Relaxed structures: Cmcm Pd3S(110) on Fm-3m TiN(100)

2 cells of Pd3S(110) on 6 of TiN(100), with [001] along [011]; the film is strained by −1.4% and −5.0% in the plane and +3.3% along its normal. The learned potential PET-MAD placed the film on the substrate, for up to three pairs of terminations. DFT then relaxed up to 6 Å on each side of the interface, with the rest of the substrate held and the rest of the film rigid, and the same atoms of each slab alone.

The interface (36 N, 36 Pd, 12 S and 36 Ti atoms), relaxed in r2SCAN+rVV10:
120
Lattice="5.9858 0 0 0 8.9787 0 0 0 38.4" pbc="T T F"
N 0.001 0 6.602
N 2.994 0 6.602
N 0.001 2.993 6.602
N 2.994 2.993 6.602
N 0.001 5.985 6.602
N 2.994 5.985 6.602
Ti 1.496 1.494 6.785
Ti 4.489 1.494 6.785
Ti 1.496 4.487 6.785
Ti 4.489 4.487 6.785
Ti 1.496 7.48 6.785
Ti 4.489 7.48 6.785
N 1.496 1.495 8.766
N 4.489 1.495 8.766
Ti 2.991 2.991 8.786
Ti 5.984 2.991 8.786
N 1.496 4.488 8.766
N 4.489 4.488 8.766
Ti 2.991 5.984 8.786
Ti 5.984 5.984 8.786
N 1.496 7.481 8.766
N 4.489 7.481 8.766
Ti 2.991 8.977 8.786
Ti 5.984 8.977 8.786
Ti 1.494 1.496 10.866
Ti 4.487 1.496 10.866
N -0.001 2.992 10.895
N 2.992 2.992 10.895
Ti 1.494 4.489 10.866
Ti 4.487 4.489 10.866
N -0.001 5.984 10.895
N 2.992 5.984 10.895
Ti 1.494 7.482 10.866
Ti 4.487 7.482 10.866
N -0.001 8.977 10.895
N 2.992 8.977 10.895
Ti 2.996 0 13.008
Ti 5.979 0.001 13.01
N 1.495 1.494 12.989
N 4.487 1.497 12.98
Ti 2.992 2.989 13.016
Ti 5.983 2.991 13.015
N 1.495 4.488 12.967
N 4.488 4.486 12.973
Ti 2.992 5.985 13.007
Ti 5.984 5.986 13.009
N 1.495 7.484 12.979
N 4.488 7.482 12.964
N 2.991 0 15.149
N 5.983 0 15.147
Ti 1.493 1.495 15.098
Ti 4.489 1.492 15.095
N 0 2.993 15.148
N 2.99 2.992 15.143
Ti 1.494 4.485 15.08
Ti 4.49 4.494 15.059
N 0.003 5.983 15.127
N 2.989 5.984 15.132
Ti 1.495 7.477 15.076
Ti 4.489 7.48 15.067
N 4.487 7.481 17.123
N 1.492 1.487 17.158
N 4.487 1.511 17.212
Ti 2.998 3.02 17.171
Ti 5.975 3.022 17.188
N 1.498 4.473 17.185
N 4.483 4.489 17.214
Ti 3.014 5.972 17.174
Ti 5.98 5.979 17.163
N 1.494 7.502 17.235
Ti 2.995 8.953 17.199
Ti 5.974 8.955 17.188
Pd 1.531 1.732 19.184
Pd 1.52 6.714 19.221
Pd 4.485 0.764 19.388
Pd 4.622 5.368 19.439
S 4.635 3.118 20.118
S 4.541 7.597 20.164
Pd 1.418 4.309 20.722
Pd 1.706 8.757 20.997
Pd 0.063 1.988 21.513
Pd 3.06 2.156 21.494
Pd 3.075 6.448 21.514
Pd 0.065 6.608 21.574
Pd 4.654 4.325 22.204
Pd 4.47 8.837 22.201
S 1.597 1.079 22.947
S 1.556 5.549 22.935
Pd 1.54 3.349 23.547
Pd 1.603 7.815 23.602
Pd 4.559 2.127 23.944
Pd 4.539 6.625 23.957
S 4.559 4.419 24.573
S 4.561 8.913 24.576
Pd 1.565 1.137 25.3
Pd 1.565 5.627 25.3
Pd 0.068 3.402 25.979
Pd 3.063 3.404 25.98
Pd 0.068 7.892 25.979
Pd 3.063 7.893 25.98
Pd 4.555 1.173 26.695
Pd 4.555 5.662 26.695
S 1.566 2.404 27.393
S 1.566 6.894 27.393
Pd 1.558 0.209 28.002
Pd 1.558 4.699 28.002
Pd 4.568 3.457 28.374
Pd 4.568 7.946 28.374
S 4.563 1.24 29.083
S 4.563 5.73 29.083
Pd 1.562 2.509 29.761
Pd 1.562 6.998 29.761
Pd 0.098 0.318 30.485
Pd 3.027 0.318 30.469
Pd 0.098 4.807 30.485
Pd 3.027 4.808 30.469
Pd 4.547 2.588 30.996
Pd 4.547 7.077 30.996
S 1.573 3.564 31.776
S 1.573 8.054 31.776

The strained slab of Cmcm Pd3S(110) alone (36 Pd and 12 S atoms), relaxed in r2SCAN+rVV10:
48
Lattice="5.9858 0 0 0 8.9787 0 0 0 25.6" pbc="T T F"
S 4.539 2.08 6.411
Pd 0.975 6.452 6.606
Pd 0.809 2.091 6.652
S 4.675 6.624 6.782
Pd 4.4 4.303 7.034
Pd 4.891 8.894 7.235
Pd 1.606 8.739 8.054
Pd 1.15 4.25 8.224
Pd 3.131 2.21 8.284
Pd 3.043 6.357 8.515
Pd 5.782 6.703 8.97
Pd 5.827 1.876 9.06
Pd 4.482 4.274 9.68
Pd 3.897 8.866 9.718
S 1.772 1.092 9.977
S 1.501 5.623 10.108
Pd 1.765 3.291 10.741
Pd 1.546 7.842 10.845
Pd 4.402 6.649 11.25
Pd 4.545 2.129 11.319
S 4.568 4.485 11.936
S 4.585 8.949 11.943
Pd 1.572 1.141 12.593
Pd 1.572 5.63 12.593
Pd 0.075 3.406 13.272
Pd 3.07 3.408 13.272
Pd 0.075 7.895 13.272
Pd 3.07 7.897 13.272
Pd 4.562 1.177 13.987
Pd 4.562 5.666 13.987
S 1.573 2.408 14.686
S 1.573 6.897 14.686
Pd 1.565 0.213 15.295
Pd 1.565 4.702 15.295
Pd 4.575 3.461 15.666
Pd 4.575 7.95 15.666
S 4.57 1.244 16.375
S 4.57 5.733 16.375
Pd 1.569 2.512 17.053
Pd 1.569 7.002 17.053
Pd 0.104 0.321 17.778
Pd 3.034 0.322 17.762
Pd 0.104 4.811 17.778
Pd 3.034 4.811 17.762
Pd 4.554 2.591 18.289
Pd 4.554 7.081 18.289
S 1.579 3.568 19.069
S 1.579 8.058 19.069

The interface (36 N, 36 Pd, 12 S and 36 Ti atoms), relaxed in r2SCAN+rVV10:
120
Lattice="5.9858 0 0 0 8.9787 0 0 0 40.32" pbc="T T F"
N 0.001 0 7.456
N 2.994 0 7.456
N 0.001 2.993 7.456
N 2.994 2.993 7.456
N 0.001 5.985 7.456
N 2.994 5.985 7.456
Ti 1.496 1.494 7.638
Ti 4.489 1.494 7.638
Ti 1.496 4.487 7.638
Ti 4.489 4.487 7.638
Ti 1.496 7.48 7.638
Ti 4.489 7.48 7.638
N 1.496 1.495 9.619
N 4.489 1.495 9.619
Ti 2.991 2.991 9.639
Ti 5.984 2.991 9.639
N 1.496 4.488 9.619
N 4.489 4.488 9.619
Ti 2.991 5.984 9.639
Ti 5.984 5.984 9.639
N 1.496 7.481 9.619
N 4.489 7.481 9.619
Ti 2.991 8.977 9.639
Ti 5.984 8.977 9.639
Ti 1.494 1.496 11.719
Ti 4.487 1.496 11.719
N -0.001 2.992 11.749
N 2.992 2.992 11.749
Ti 1.494 4.489 11.719
Ti 4.487 4.489 11.719
N -0.001 5.984 11.749
N 2.992 5.984 11.749
Ti 1.494 7.482 11.719
Ti 4.487 7.482 11.719
N -0.001 8.977 11.749
N 2.992 8.977 11.749
N 1.493 1.496 13.845
N 4.486 1.495 13.831
N 1.491 4.489 13.82
N 4.485 4.49 13.822
Ti 5.981 5.989 13.836
N 1.492 7.482 13.827
N 4.487 7.482 13.828
Ti 2.992 2.992 13.858
Ti 5.98 2.993 13.874
Ti 2.99 5.987 13.869
Ti 2.994 8.976 13.863
Ti 5.981 8.977 13.879
Ti 1.475 4.503 15.938
Ti 4.492 4.505 15.933
Ti 4.492 7.468 15.948
Ti 1.521 1.486 15.953
Ti 4.461 1.493 15.954
N 2.988 2.998 15.991
N 5.977 2.989 15.991
N 2.985 5.989 15.97
N 5.979 5.988 15.984
Ti 1.483 7.474 15.951
N 2.991 8.968 16.011
N 5.981 8.978 16.004
N 1.485 1.513 18.005
Ti 5.952 3.014 17.999
N 1.456 4.497 17.983
N 4.5 4.484 18.001
Ti 2.968 5.971 18.021
N 1.47 7.477 18.039
N 4.514 7.481 18.03
Ti 5.968 8.948 18.028
N 4.48 1.506 18.075
Ti 2.987 3.015 18.098
Ti 3.016 8.975 18.14
Ti 5.973 5.977 18.298
Pd 1.538 1.341 20.042
S 2.812 3.93 20.432
Pd 3.14 6.181 20.471
Pd 0 5.623 20.7
S 3.324 8.726 20.674
Pd 5.29 1.091 21.487
Pd 1.273 7.962 21.648
Pd 1.234 3.292 21.955
Pd 4.27 3.539 22.101
Pd 4.569 7.502 22.275
Pd 2.774 1.099 22.72
Pd 2.324 5.696 22.96
S 5.778 2.456 23.493
S 0.313 6.921 23.571
Pd 0.114 0.204 24.062
Pd 5.9 4.718 24.124
Pd 2.861 3.461 24.485
Pd 3.035 7.963 24.493
S 2.977 1.27 25.101
S 3.039 5.773 25.18
Pd 0.01 2.489 25.867
Pd 0.01 6.978 25.867
Pd 1.508 0.266 26.547
Pd 4.499 0.264 26.546
Pd 1.508 4.755 26.547
Pd 4.499 4.753 26.546
Pd 3.009 2.525 27.224
Pd 3.009 7.014 27.224
S 0.01 3.779 27.944
S 0.01 8.268 27.944
Pd 0.006 1.595 28.562
Pd 0.006 6.085 28.562
Pd 3.017 0.278 28.959
Pd 3.017 4.767 28.959
S 3.038 2.506 29.618
S 3.038 6.995 29.618
Pd 5.982 3.898 30.208
Pd 5.982 8.387 30.208
Pd 1.496 1.647 31.06
Pd 4.553 1.668 31.115
Pd 1.496 6.136 31.06
Pd 4.553 6.158 31.115
Pd 3.032 3.905 31.566
Pd 3.032 8.394 31.566
Pd 0.441 3.649 32.769
Pd 0.441 8.138 32.769
S 0.028 1.382 32.884
S 0.028 5.871 32.884

The strained slab of Cmcm Pd3S(110) alone (36 Pd and 12 S atoms), relaxed in r2SCAN+rVV10:
48
Lattice="5.9858 0 0 0 8.9787 0 0 0 25.92" pbc="T T F"
Pd 2.734 1.74 6.609
Pd 3.236 6.23 6.609
S 2.939 4.029 6.784
S 3.034 8.517 6.786
Pd 0.164 1.109 7.923
Pd 5.799 5.598 7.923
Pd 4.414 3.265 8.392
Pd 1.55 7.755 8.388
Pd 1.488 3.488 8.492
Pd 4.476 7.978 8.499
Pd 2.851 1.143 9.238
Pd 3.1 5.632 9.237
S 5.954 2.463 9.865
S 0.01 6.951 9.866
Pd 0.041 0.229 10.551
Pd 5.924 4.717 10.551
Pd 3.017 3.462 10.89
Pd 2.951 7.952 10.892
S 2.98 1.283 11.53
S 2.98 5.772 11.53
Pd 5.974 2.509 12.256
Pd 5.974 6.999 12.256
Pd 1.487 0.286 12.936
Pd 4.478 0.285 12.935
Pd 1.487 4.776 12.936
Pd 4.478 4.774 12.935
Pd 2.988 2.545 13.614
Pd 2.988 7.035 13.614
S 5.975 3.799 14.334
S 5.975 8.289 14.334
Pd 5.971 1.616 14.952
Pd 5.971 6.106 14.952
Pd 2.996 0.299 15.349
Pd 2.996 4.788 15.349
S 3.017 2.527 16.007
S 3.017 7.016 16.007
Pd 5.961 3.918 16.598
Pd 5.961 8.408 16.598
Pd 1.475 1.668 17.45
Pd 1.475 6.157 17.45
Pd 4.532 1.689 17.504
Pd 4.532 6.178 17.504
Pd 3.011 3.925 17.956
Pd 3.011 8.415 17.956
Pd 0.42 3.669 19.158
Pd 0.42 8.159 19.158
S 0.007 1.403 19.273
S 0.007 5.892 19.273

The interface (36 N, 36 Pd, 12 S and 36 Ti atoms), relaxed in r2SCAN+rVV10:
120
Lattice="5.9858 0 0 0 8.9787 0 0 0 38.4" pbc="T T F"
N 0.001 0 6.503
N 2.994 0 6.503
N 0.001 2.993 6.503
N 2.994 2.993 6.503
N 0.001 5.985 6.503
N 2.994 5.985 6.503
Ti 1.496 1.494 6.686
Ti 4.489 1.494 6.686
Ti 1.496 4.487 6.686
Ti 4.489 4.487 6.686
Ti 1.496 7.48 6.686
Ti 4.489 7.48 6.686
N 1.496 1.495 8.666
N 4.489 1.495 8.666
Ti 2.991 2.991 8.687
Ti 5.984 2.991 8.687
N 1.496 4.488 8.666
N 4.489 4.488 8.666
Ti 2.991 5.984 8.687
Ti 5.984 5.984 8.687
N 1.496 7.481 8.666
N 4.489 7.481 8.666
Ti 2.991 8.977 8.687
Ti 5.984 8.977 8.687
Ti 1.494 1.496 10.767
Ti 4.487 1.496 10.767
N -0.001 2.992 10.796
N 2.992 2.992 10.796
Ti 1.494 4.489 10.767
Ti 4.487 4.489 10.767
N -0.001 5.984 10.796
N 2.992 5.984 10.796
Ti 1.494 7.482 10.767
Ti 4.487 7.482 10.767
N -0.001 8.977 10.796
N 2.992 8.977 10.796
Ti 2.991 0 12.895
Ti 5.984 -0.001 12.921
N 1.495 1.496 12.875
N 4.486 1.496 12.876
Ti 2.991 2.991 12.93
Ti 5.982 2.995 12.913
N 1.494 4.489 12.875
N 4.487 4.489 12.877
Ti 2.992 5.984 12.91
Ti 5.982 5.985 12.923
N 1.496 7.483 12.87
N 4.486 7.483 12.873
N 2.991 0.006 15.045
N 5.982 0.001 15.02
Ti 1.499 1.488 14.998
Ti 4.479 1.486 14.997
N 5.981 2.989 15.025
Ti 1.496 4.484 14.996
Ti 4.478 4.483 14.998
N 2.992 5.982 15.046
N 5.98 5.989 15.041
Ti 1.519 7.497 14.991
Ti 4.465 7.501 14.995
N 2.989 2.991 15.057
Ti 5.979 5.986 17.044
N 1.521 7.465 17.026
Ti 5.984 0.01 17.075
N 1.488 1.499 17.1
N 4.488 1.491 17.105
Ti 2.983 2.981 17.097
Ti 5.984 3.012 17.102
N 1.499 4.508 17.065
N 4.475 4.506 17.095
Ti 2.985 5.989 17.124
N 4.468 7.472 17.066
Ti 2.995 8.966 17.266
S 0.034 3.497 19.441
S 0.219 8.232 19.403
Pd 2.86 0.09 19.686
Pd 3.42 4.643 19.693
Pd 1.615 6.732 20.455
Pd 4.575 2.178 20.593
Pd 1.669 2.454 20.62
Pd 4.614 7.034 20.561
Pd 0.266 0.241 21.422
Pd 5.963 4.737 21.353
S 3.135 5.94 21.92
S 3.083 1.475 22.115
Pd 3.174 3.76 22.578
Pd 3.007 8.211 22.559
Pd 0.102 2.562 23.022
Pd 0.163 7.019 23.021
S 0.113 0.376 23.724
S 0.113 4.854 23.688
Pd 3.107 6.044 24.327
Pd 3.111 1.547 24.405
Pd 1.605 3.813 25.064
Pd 4.6 3.815 25.065
Pd 1.605 8.303 25.064
Pd 4.6 8.304 25.065
Pd 0.116 1.585 25.743
Pd 0.116 6.074 25.743
S 3.114 2.825 26.481
S 3.114 7.314 26.481
Pd 3.172 0.637 27.071
Pd 3.172 5.126 27.071
Pd 0.079 3.85 27.523
Pd 0.079 8.34 27.523
S 0.115 1.588 28.242
S 0.115 6.078 28.242
Pd 3.557 2.938 28.681
Pd 3.557 7.428 28.681
Pd 1.866 0.704 29.399
Pd 1.866 5.194 29.399
Pd 4.658 0.698 29.869
Pd 4.658 5.187 29.869
Pd 0.295 2.94 30.174
Pd 0.295 7.429 30.174
Pd 2.995 2.815 31.267
Pd 2.995 7.304 31.267
S 3.031 0.559 31.624
S 3.031 5.048 31.624
Pd 0.748 0.611 31.842
Pd 0.748 5.1 31.842

The strained slab of Cmcm Pd3S(110) alone (36 Pd and 12 S atoms), relaxed in r2SCAN+rVV10:
48
Lattice="5.9858 0 0 0 8.9787 0 0 0 25.6" pbc="T T F"
S 5.857 3.684 6.541
S 0.346 8.173 6.543
Pd 2.769 0.16 7.256
Pd 3.438 4.649 7.262
Pd 4.604 2.241 7.798
Pd 1.535 2.602 7.796
Pd 1.601 6.733 7.797
Pd 4.67 7.094 7.808
Pd 0.242 0.257 8.553
Pd 5.968 4.746 8.551
S 3.01 1.48 9.182
S 3.189 5.97 9.186
Pd 3.148 3.747 9.885
Pd 3.038 8.236 9.883
Pd 0.081 2.54 10.248
Pd 0.15 7.029 10.253
S 0.097 0.343 10.916
S 0.116 4.829 10.914
Pd 3.09 1.547 11.571
Pd 3.115 6.035 11.571
Pd 1.599 3.806 12.293
Pd 4.594 3.808 12.294
Pd 1.599 8.296 12.293
Pd 4.594 8.297 12.294
Pd 0.109 1.577 12.971
Pd 0.109 6.067 12.971
S 3.107 2.817 13.71
S 3.107 7.307 13.71
Pd 3.166 0.629 14.299
Pd 3.166 5.119 14.299
Pd 0.073 3.843 14.751
Pd 0.073 8.332 14.751
S 0.109 1.581 15.47
S 0.109 6.071 15.47
Pd 3.55 2.931 15.909
Pd 3.55 7.42 15.909
Pd 1.86 0.697 16.627
Pd 1.86 5.186 16.627
Pd 4.652 0.691 17.098
Pd 4.652 5.18 17.098
Pd 0.289 2.933 17.402
Pd 0.289 7.422 17.402
Pd 2.988 2.808 18.495
Pd 2.988 7.297 18.495
S 3.025 0.551 18.852
S 3.025 5.041 18.852
Pd 0.741 0.604 19.07
Pd 0.741 5.093 19.07
